Relaxed structures: I-42m Cu2HgSiTe4(001) on Fd-3m Ge(100)

2 cells of Cu2HgSiTe4(001) on 5 of Ge(100), with [110] along [01-3]; the film is strained by +3.3% and +3.3% in the plane and −4.7% along its normal. The learned potential PET-MAD placed the film on the substrate, for up to three pairs of terminations. DFT then relaxed up to 6 Å on each side of the interface, with the rest of the substrate held and the rest of the film rigid, and the same atoms of each slab alone.

The strained slab of I-42m Cu2HgSiTe4(001) alone (16 Cu, 8 Hg, 8 Si and 32 Te atoms), relaxed in r2SCAN+rVV10:
64
Lattice="4.0008 8.0016 0 -8.0016 4.0008 0 0 0 33.6" pbc="T T F"
Cu -3.086 7.676 6.749
Cu -1.089 1.677 6.751
Te 0.232 3.704 6.764
Te -4.377 5.628 6.764
Te 1.624 7.63 6.764
Te -1.768 9.704 6.764
Hg -2.081 4.645 8.284
Hg -4.082 10.647 8.283
Si -6.08 6.655 8.369
Si -0.079 8.655 8.37
Te -3.157 2.486 9.912
Te -7.006 4.819 9.905
Te -1.005 6.82 9.905
Te -5.157 8.487 9.911
Cu -1.078 1.652 11.177
Cu -5.081 3.654 11.178
Cu 0.921 5.654 11.178
Cu -3.078 7.653 11.177
Te -0.265 3.742 12.443
Te -3.906 5.574 12.447
Te 2.095 7.575 12.447
Te -2.265 9.743 12.443
Si -2.086 4.652 13.987
Hg -6.09 6.648 13.99
Hg -0.089 8.648 13.99
Si -4.087 10.653 13.987
Te -2.997 2.828 15.527
Te -7.168 4.467 15.534
Te -1.167 6.468 15.534
Te -4.998 8.829 15.527
Cu -1.08 1.654 16.799
Cu -5.079 3.652 16.798
Cu 0.923 5.653 16.798
Cu -3.08 7.655 16.799
Te 0.095 3.574 18.069
Te -4.266 5.743 18.064
Te 1.736 7.743 18.064
Te -1.905 9.575 18.069
Hg -2.089 4.647 19.611
Si -6.087 6.653 19.608
Si -0.086 8.653 19.608
Hg -4.09 10.649 19.611
Te -6.998 4.828 21.148
Te -0.997 6.828 21.148
Te -3.167 2.467 21.155
Te -5.167 8.468 21.155
Cu -1.078 1.652 22.419
Cu -5.081 3.654 22.42
Cu 0.921 5.654 22.42
Cu -3.078 7.653 22.419
Te -0.232 3.742 23.687
Te -3.928 5.569 23.686
Te 2.073 7.569 23.686
Te -2.233 9.743 23.687
Si -2.083 4.647 25.194
Si -4.084 10.649 25.194
Hg -6.082 6.638 25.358
Hg -0.08 8.639 25.358
Te -2.808 2.81 26.802
Cu -5.09 3.644 26.782
Te -7.37 4.486 26.807
Cu 0.911 5.644 26.782
Te -1.368 6.486 26.807
Te -4.808 8.811 26.802
